Relaxed point defects in Rb2SnO2 (P212121)

Each is one defect in a periodic cell, named by the atoms that it adds and removes. Nearby atoms may have rearranged, and its site needn't be the most stable one. Unless it was free, the lattice is the bulk crystal's, which may come from another functional.

Sn in place of one O atom (O23Rb24Sn13, charge -2), loosely relaxed in r2SCAN:
60
Lattice="5.7766 0 -7.4968 5.7766 11.2747 0 11.5533 0 7.4968" pbc="T T T"
Sn 7.311 3.528 -6.537
O 10.043 7.834 -6.363
O 7.149 2.108 -5.126
Sn 10.069 9.077 -4.804
Rb 10.26 5.492 -4.717
Rb 9.974 1.833 -4.537
O 11.98 8.608 -4.166
O 9.06 7.885 -3.434
O 14.893 7.665 -3.248
Rb 12.672 11.137 -3.211
Rb 7.321 3.887 -2.892
Rb 13.16 3.874 -2.765
Sn 7.109 7.829 -2.736
O 10.338 3.881 -2.591
Sn 12.889 7.528 -2.627
O 4.381 3.526 -2.495
O 7.243 9.188 -1.269
Sn 10.699 2.414 -1.196
O 12.852 8.927 -1.218
O 18.798 9.203 -1.185
Rb 10.08 9.376 -1.101
Sn 4.347 2.152 -1.009
Sn 16.06 2.239 -1.018
Rb 15.663 9.603 -1.035
Rb 15.807 5.885 -0.882
Rb 4.257 5.762 -0.826
Rb 9.864 5.807 -0.822
Sn 8.218 1.54 -0.592
O 2.262 2.328 -0.564
O 14.134 2.342 -0.294
O 16.867 3.536 0.384
O 11.343 3.766 0.399
O 4.909 3.341 0.593
Rb 7.308 11.182 0.703
Rb 18.616 11.231 0.767
Rb 7.173 7.423 1.005
Sn 6.994 3.382 1.124
Sn 13.246 3.579 1.12
Rb 12.933 7.365 1.142
Rb 18.723 7.527 1.086
O 10.054 7.795 1.297
O 15.846 7.81 1.267
Rb 12.349 10.783 1.273
Rb 10.06 1.899 2.518
O 12.969 2.138 2.507
Rb 15.903 1.889 2.652
O 6.965 2.056 2.675
Rb 10.159 5.383 2.796
Sn 15.759 9.146 2.755
Rb 16.034 5.511 2.899
Sn 9.914 9.007 2.888
O 17.767 9.062 3.351
O 11.932 8.93 3.464
O 14.88 7.865 4.177
Rb 13.027 0.244 4.56
Rb 7.433 0.218 4.654
Rb 13.046 3.9 4.75
Sn 12.912 7.797 4.896
O 10.201 3.542 4.959
Rb 15.872 9.5 6.4

Sn in place of one O atom (O23Rb24Sn13, charge -4), loosely relaxed in r2SCAN:
60
Lattice="5.7766 0 -7.4968 5.7766 11.2747 0 11.5533 0 7.4968" pbc="T T T"
O 10.089 7.812 -6.172
Rb 10.57 2.13 -5.002
Sn 7.484 3.407 -4.779
Sn 10.093 9.224 -4.742
Rb 10.269 5.587 -4.316
O 12.095 9.025 -4.1
O 14.967 7.894 -3.352
O 9.204 8.033 -3.264
Rb 12.958 0.177 -2.885
Rb 7.149 0.291 -2.757
Rb 13.072 3.959 -2.822
Sn 12.998 7.856 -2.651
Sn 7.258 7.723 -2.604
O 4.022 3.485 -2.425
O 10.425 3.488 -2.397
Rb 6.651 4.033 -1.686
Sn 3.786 1.801 -1.255
Sn 15.684 1.944 -1.338
O 18.816 9.029 -1.283
O 7.227 9.132 -1.161
O 13.119 9.222 -1.184
Rb 15.958 9.401 -1.1
Sn 10.215 2.09 -1.016
Rb 10.086 9.462 -1.037
Rb 15.758 5.685 -0.894
O 13.632 2.096 -0.796
Rb 10.073 5.699 -0.775
O 8.271 2.348 -0.283
Rb 4.024 5.398 -0.285
O 16.236 3.063 0.239
Sn 18.331 3.677 0.155
O 11.08 3.286 0.456
Rb 18.891 10.94 0.745
Sn 13.108 3.336 0.783
Rb 7.209 11.24 0.816
Rb 12.969 11.235 0.837
Rb 18.782 7.229 1.147
Rb 7.132 7.302 1.143
Rb 13.056 7.488 1.061
O 6.123 4.466 1.155
O 10.193 7.716 1.246
O 15.928 7.688 1.17
Sn 7.919 3.609 1.406
O 13.085 1.952 2.234
O 7.529 2.017 2.605
Sn 15.922 9.054 2.636
Rb 10.314 1.623 2.651
Rb 15.85 1.831 2.726
Sn 10.059 9.124 2.67
Rb 15.922 5.393 3.028
Rb 10.436 5.531 2.963
O 12.046 9.061 3.306
O 17.844 8.793 3.365
O 14.914 7.93 4.044
Rb 12.948 3.783 4.357
Rb 12.875 0.044 4.465
Sn 12.954 7.742 4.687
O 10.053 3.435 4.802
O 13.195 1.974 6.438
Rb 15.913 9.252 6.413

Sn in place of one O atom (O23Rb24Sn13, charge +1, atomic moments summing to 0.6 μB), loosely relaxed in r2SCAN:
60
Lattice="5.7766 0 -7.4968 5.7766 11.2747 0 11.5533 0 7.4968" pbc="T T T"
Sn 7.25 3.49 -6.538
O 10.083 7.762 -6.255
O 7.189 2.125 -5.065
Sn 10.115 9.057 -4.733
Rb 9.973 1.763 -4.623
Rb 10.026 5.511 -4.611
O 12.067 8.718 -4.133
O 14.985 7.8 -3.286
O 9.16 7.858 -3.323
Rb 12.809 11.168 -3.208
Rb 6.982 4.082 -3.091
Rb 13.237 3.901 -2.673
Sn 7.159 7.849 -2.735
Sn 13.006 7.669 -2.614
O 4.336 3.559 -2.428
O 9.457 3.201 -2.05
O 7.262 9.199 -1.267
O 13.004 9.116 -1.228
O 18.805 9.177 -1.247
Sn 15.997 2.156 -1.059
Rb 10.11 9.423 -1.067
Rb 15.856 9.547 -1.067
Sn 10.935 2.052 -1.05
Sn 4.351 2.232 -0.924
Rb 9.955 5.8 -0.855
Rb 4.186 5.907 -0.877
Rb 15.962 5.861 -0.866
Sn 8.201 2.106 -0.732
O 2.309 2.258 -0.49
O 14.03 2.254 -0.391
O 11.349 3.543 0.275
O 16.813 3.387 0.383
O 4.943 3.514 0.655
Rb 7.192 11.135 0.747
Rb 18.897 11.023 0.923
Rb 7.21 7.501 1.029
Rb 18.748 7.485 1.04
Sn 13.274 3.505 1.077
Rb 13.017 7.394 1.055
Rb 12.712 10.814 1.085
O 10.14 7.719 1.248
O 15.915 7.815 1.226
Sn 6.904 3.665 1.286
O 12.997 2.112 2.48
Rb 10.146 1.923 2.61
O 7.035 2.126 2.554
Rb 15.925 1.854 2.72
Sn 15.898 9.195 2.676
Sn 10.033 9.037 2.757
Rb 10.275 5.476 2.896
Rb 15.835 5.593 2.9
O 12.048 9.027 3.329
O 17.888 9.083 3.3
O 14.976 8.018 4.133
Rb 7.576 0.122 4.549
Rb 13.064 0.226 4.596
Rb 13.036 3.825 4.775
Sn 12.992 7.84 4.766
O 10.144 3.518 4.963
Rb 15.91 9.465 6.442

Sn in place of one O atom (O23Rb24Sn13, charge +3, atomic moments summing to 0.6 μB), loosely relaxed in r2SCAN:
60
Lattice="5.7766 0 -7.4968 5.7766 11.2747 0 11.5533 0 7.4968" pbc="T T T"
Sn 7.347 3.892 -6.925
O 10.173 7.744 -6.26
Rb 10.086 1.637 -5.042
Sn 10.151 9.092 -4.772
Rb 10.103 5.506 -4.59
O 12.068 8.796 -4.068
Sn 7.091 2.683 -3.827
O 9.13 7.942 -3.36
O 14.985 7.917 -3.326
Rb 13.015 0.061 -2.78
O 8.832 3.199 -2.829
Sn 13.033 7.463 -2.791
O 5.47 3.395 -2.711
Sn 7.146 8.072 -2.714
Rb 13.225 10.797 -2.674
Rb 12.981 3.633 -2.645
Rb 7.372 4.917 -1.356
Sn 9.752 1.993 -1.268
O 7.326 9.437 -1.253
Sn 15.96 2.075 -1.197
O 18.808 9.067 -1.178
O 12.974 8.608 -1.145
Rb 10.174 9.455 -1.08
Sn 4.749 2.221 -1.043
Rb 15.906 9.282 -1.003
Rb 4.146 6.048 -0.907
Rb 15.785 5.793 -0.825
Rb 10.517 6.029 -0.816
O 2.695 2.651 -0.64
O 14.067 2.15 -0.355
O 11.017 3.261 -0.269
O 8.117 2.094 -0.083
O 17.045 3.173 0.283
O 5.413 3.521 0.379
Rb 1.382 0.05 0.672
Sn 12.871 3.44 0.767
Rb 18.604 11.016 0.856
Rb 12.948 10.814 1.009
Rb 7.264 7.622 1.056
Rb 18.819 7.563 1.185
Rb 13.094 7.308 1.272
O 10.183 7.718 1.252
O 15.991 7.722 1.327
Sn 7.272 3.324 1.368
Rb 15.566 1.784 2.326
O 12.746 2.191 2.316
Rb 10.018 1.739 2.57
O 6.935 1.874 2.666
Sn 10.115 9.084 2.71
Sn 15.821 9.138 2.74
Rb 10.033 5.51 2.944
Rb 16.102 5.572 2.978
O 17.83 9.262 3.325
O 12.078 8.979 3.391
O 14.991 7.892 4.209
Rb 13.107 0.307 4.505
Rb 12.837 3.875 4.516
Sn 12.984 7.757 4.814
O 10.045 3.51 4.936
Rb 15.871 9.53 6.455

Sn in place of one O atom (O23Rb24Sn13, charge -1, atomic moments summing to 0.6 μB), loosely relaxed in r2SCAN:
60
Lattice="5.7766 0 -7.4968 5.7766 11.2747 0 11.5533 0 7.4968" pbc="T T T"
Sn 7.274 3.527 -6.51
O 10.046 7.807 -6.336
O 7.156 2.111 -5.089
Sn 10.074 9.047 -4.779
Rb 9.992 1.783 -4.559
Rb 10.187 5.488 -4.645
O 11.987 8.597 -4.132
O 9.059 7.863 -3.407
O 14.916 7.714 -3.239
Rb 12.681 11.125 -3.225
Rb 7.245 3.921 -2.918
Rb 13.159 3.858 -2.762
Sn 7.098 7.827 -2.734
Sn 12.924 7.552 -2.593
O 4.382 3.518 -2.463
O 10.264 3.733 -2.542
O 7.23 9.184 -1.27
O 12.893 8.988 -1.209
O 18.787 9.201 -1.211
Sn 10.766 2.348 -1.132
Rb 10.062 9.373 -1.098
Sn 4.306 2.153 -0.974
Sn 16.037 2.223 -1.021
Rb 15.717 9.625 -1.038
Rb 15.836 5.883 -0.885
Rb 4.208 5.789 -0.827
Rb 9.881 5.797 -0.833
Sn 8.125 1.691 -0.657
O 2.245 2.339 -0.532
O 14.105 2.354 -0.318
O 16.84 3.51 0.392
O 11.345 3.735 0.39
O 4.898 3.375 0.608
Rb 7.262 11.187 0.693
Rb 18.747 11.189 0.794
Rb 7.166 7.437 1.013
Sn 13.256 3.571 1.128
Rb 12.943 7.35 1.125
Rb 18.721 7.522 1.067
Sn 6.943 3.485 1.16
O 15.853 7.812 1.241
Rb 12.423 10.717 1.178
O 10.065 7.781 1.294
Rb 10.091 1.914 2.539
O 12.976 2.127 2.503
O 7.032 2.036 2.583
Rb 15.904 1.886 2.685
Sn 15.787 9.165 2.713
Rb 10.174 5.403 2.816
Rb 15.993 5.532 2.909
Sn 9.927 9.024 2.859
O 17.778 9.064 3.339
O 11.945 8.967 3.43
O 14.888 7.928 4.145
Rb 7.459 0.186 4.602
Rb 13.018 0.233 4.563
Rb 13.038 3.886 4.756
Sn 12.92 7.811 4.854
O 10.182 3.529 4.955
Rb 15.873 9.482 6.405

Sn in place of one O atom (O23Rb24Sn13, charge -3, atomic moments summing to 0.5 μB), loosely relaxed in r2SCAN:
60
Lattice="5.7766 0 -7.4968 5.7766 11.2747 0 11.5533 0 7.4968" pbc="T T T"
O 10.202 7.815 -6.164
Sn 7.685 3.281 -5.036
Rb 10.545 1.723 -4.702
Sn 10.159 9.197 -4.704
Rb 10.321 5.452 -4.488
O 12.168 9.022 -4.103
O 15.011 7.851 -3.345
O 9.262 7.951 -3.26
Rb 7.384 0.181 -2.779
Rb 13.049 3.912 -2.804
Sn 13.024 7.797 -2.676
Sn 7.292 7.761 -2.615
O 10.361 3.443 -2.39
O 3.981 3.547 -2.204
Rb 6.783 3.929 -1.952
O 18.864 8.997 -1.256
Sn 15.667 2.003 -1.248
O 13.153 9.137 -1.185
O 7.293 9.182 -1.186
Rb 16.005 9.379 -1.058
Rb 15.638 5.806 -0.987
Rb 10.141 9.497 -1.012
Sn 10.256 2.083 -0.947
Rb 10.07 5.723 -0.852
O 13.585 2.136 -0.756
Sn 3.68 2.309 -0.615
Rb 4.079 5.759 -0.583
O 8.274 2.231 -0.317
Sn 18.152 3.814 0.048
O 16.098 3.198 0.333
O 11.02 3.348 0.518
Rb 1.282 0.01 0.731
O 5.629 3.66 0.653
Sn 13.089 3.389 0.813
Rb 18.877 10.979 0.783
Rb 13.014 11.129 0.857
Rb 13.059 7.447 1.086
Rb 7.246 7.477 1.112
Sn 7.557 3.487 1.213
Rb 18.835 7.284 1.178
O 15.964 7.698 1.24
O 10.213 7.714 1.254
O 13.099 2.008 2.276
O 7.466 2.012 2.592
Rb 10.253 1.681 2.67
Sn 10.102 9.103 2.702
Sn 15.943 9.067 2.707
Rb 10.256 5.412 2.831
Rb 15.855 1.888 2.87
Rb 16.009 5.394 2.931
O 12.102 9.073 3.316
O 17.901 8.879 3.382
O 14.996 7.878 4.12
Rb 12.93 3.897 4.343
Rb 13.054 0.137 4.513
Rb 7.316 0.128 4.664
Sn 12.991 7.73 4.693
O 10.019 3.459 4.849
O 12.998 2.135 6.406
Rb 15.953 9.351 6.424

Sn in place of one Rb atom (O24Rb23Sn13, charge +3), loosely relaxed in r2SCAN:
60
Lattice="5.7766 0 -7.4968 5.7766 11.2747 0 11.5533 0 7.4968" pbc="T T T"
Sn 7.222 3.746 -6.446
O 10.155 7.81 -6.262
Rb 10.031 1.84 -4.785
Rb 10.174 5.488 -4.686
Sn 10.118 9.088 -4.74
O 7.187 2.831 -4.488
O 12.093 9.01 -4.145
O 15.013 7.941 -3.35
O 9.296 7.766 -3.287
Rb 7.183 0.091 -2.907
Sn 7.251 3.794 -2.675
Rb 13.037 3.757 -2.692
Sn 7.372 7.565 -2.735
Sn 13.034 7.79 -2.718
O 9.361 3.7 -2.599
O 5.204 3.523 -2.35
O 18.85 9.182 -1.324
Sn 9.747 2.245 -1.178
O 7.247 8.847 -1.238
O 13.054 9.151 -1.248
Rb 10.165 9.443 -1.054
Rb 15.917 9.443 -1.067
Sn 15.899 2.111 -0.976
O 7.638 2.629 -0.867
Rb 15.829 5.83 -0.875
Rb 4.321 5.937 -0.896
Rb 10.144 5.903 -0.854
Sn 4.523 2.233 -0.781
O 13.892 2.229 -0.42
O 2.504 2.434 -0.179
O 10.851 3.247 0.199
O 16.855 3.278 0.513
O 5.14 3.555 0.633
Rb 7.191 11.067 0.727
Rb 18.8 11.078 0.762
Rb 18.813 7.522 0.926
Rb 12.964 10.908 0.943
Sn 12.881 3.42 0.953
Rb 13.018 7.386 1.036
Sn 7.161 3.601 1.055
Rb 7.278 7.43 1.181
O 15.909 7.717 1.223
O 10.17 7.782 1.231
O 7.184 2.083 2.336
O 12.906 2.115 2.473
Rb 10.073 1.829 2.704
Sn 10.14 9.135 2.703
Rb 15.851 1.883 2.782
Rb 15.961 5.444 2.849
Sn 15.929 8.983 2.754
Rb 10.168 5.528 2.922
O 12.153 9.011 3.277
O 17.905 8.59 3.369
O 15.003 7.788 4.166
Rb 18.708 11.182 4.413
Rb 7.287 0.145 4.55
Sn 12.984 7.78 4.744
Rb 12.914 3.716 4.834
O 10.081 3.47 5.054
Rb 15.904 9.42 6.403

Sn in place of one Rb atom (O24Rb23Sn13, charge +1), relaxed in r2SCAN:
60
Lattice="5.7766 0 -7.4968 5.7766 11.2747 0 11.5533 0 7.4968" pbc="T T T"
Rb 12.89 11.078 -6.561
Sn 7.224 3.595 -6.313
O 10.224 7.814 -6.251
Rb 10.128 1.729 -4.938
Rb 10.174 5.539 -4.674
Sn 10.179 9.14 -4.75
O 7.29 2.473 -4.478
O 12.166 8.953 -4.141
O 9.254 7.937 -3.331
O 15.044 7.863 -3.331
Rb 7.213 0.024 -2.855
O 9.688 3.453 -2.659
Sn 7.574 3.655 -2.735
Rb 12.973 3.724 -2.726
Sn 13.058 7.725 -2.711
Sn 7.254 7.916 -2.699
O 4.032 3.498 -2.396
Sn 9.989 2.063 -1.153
O 13.113 9.062 -1.219
O 18.879 9.179 -1.243
O 7.363 9.288 -1.223
Rb 15.975 9.375 -1.057
Rb 10.187 9.452 -1.035
Sn 15.877 2.125 -0.947
Sn 4.291 2.19 -0.928
O 7.888 2.344 -0.867
Rb 4.504 5.86 -0.934
Rb 10.042 5.86 -0.89
Rb 15.86 5.78 -0.745
O 13.865 2.208 -0.405
O 2.387 2.226 -0.005
O 10.897 3.26 0.214
O 5.19 3.455 0.464
O 16.825 3.271 0.57
Sn 7.199 3.505 0.886
Sn 12.905 3.462 0.945
Rb 12.971 10.979 0.864
Rb 18.78 11.059 0.919
Rb 7.302 7.495 1.039
Rb 13.09 7.405 1.112
Rb 18.878 7.504 1.089
O 10.221 7.705 1.255
O 16.024 7.724 1.287
O 7.236 2.102 2.311
O 12.866 2.193 2.48
Rb 10.09 1.844 2.729
Sn 10.15 9.074 2.719
Sn 15.928 9.129 2.709
Rb 15.794 1.896 2.822
Rb 10.169 5.464 2.945
Rb 16.121 5.485 3.068
O 12.141 9.004 3.345
O 17.923 9.141 3.34
O 15.045 7.934 4.171
Rb 7.341 0.124 4.579
Rb 13.047 0.253 4.635
Sn 13.06 7.805 4.795
Rb 12.885 3.835 4.888
O 10.01 3.498 5.095
Rb 15.955 9.462 6.436

Sn in place of one Rb atom (O24Rb23Sn13, charge +2, atomic moments summing to 0.8 μB), loosely relaxed in r2SCAN:
60
Lattice="5.7766 0 -7.4968 5.7766 11.2747 0 11.5533 0 7.4968" pbc="T T T"
Sn 7.225 3.674 -6.412
O 10.178 7.771 -6.263
Rb 10.077 1.773 -4.789
Sn 10.138 9.116 -4.787
O 7.204 2.591 -4.563
Rb 10.077 5.483 -4.628
O 12.103 8.99 -4.146
O 15.005 7.884 -3.358
O 9.23 7.901 -3.328
Rb 7.173 0.075 -2.891
Sn 7.243 3.679 -2.733
Rb 12.985 3.739 -2.71
Sn 13.023 7.763 -2.721
Sn 7.286 7.872 -2.714
O 9.496 3.487 -2.626
O 5.082 3.29 -2.385
O 18.852 9.175 -1.289
O 13.081 9.114 -1.244
O 7.299 9.195 -1.221
Sn 9.795 2.137 -1.143
Rb 15.929 9.403 -1.08
Sn 15.884 2.133 -0.99
Rb 10.19 9.422 -1.048
Rb 4.414 5.849 -0.894
Rb 9.998 5.823 -0.896
Sn 4.487 2.124 -0.773
O 7.678 2.489 -0.849
Rb 15.826 5.812 -0.842
O 13.881 2.235 -0.423
O 2.455 2.424 -0.244
O 10.867 3.244 0.211
O 16.841 3.295 0.498
O 5.126 3.494 0.611
Rb 18.734 11.09 0.817
Rb 7.191 11.174 0.821
Sn 12.882 3.458 0.935
Rb 12.967 10.96 0.888
Sn 7.151 3.563 0.991
Rb 13.026 7.393 1.047
Rb 18.833 7.527 1.01
Rb 7.27 7.486 1.11
O 10.176 7.732 1.227
O 15.959 7.711 1.252
O 7.216 2.095 2.34
O 12.908 2.181 2.476
Rb 10.081 1.836 2.703
Rb 15.838 1.859 2.734
Sn 10.137 9.087 2.701
Sn 15.888 9.061 2.718
Rb 10.155 5.483 2.901
Rb 16.026 5.469 2.921
O 12.139 8.977 3.308
O 17.892 8.961 3.337
O 15.033 7.849 4.171
Rb 7.297 0.124 4.546
Rb 12.993 0.154 4.522
Rb 12.939 3.776 4.847
Sn 13.026 7.781 4.769
O 10.075 3.495 5.042
Rb 15.904 9.439 6.43
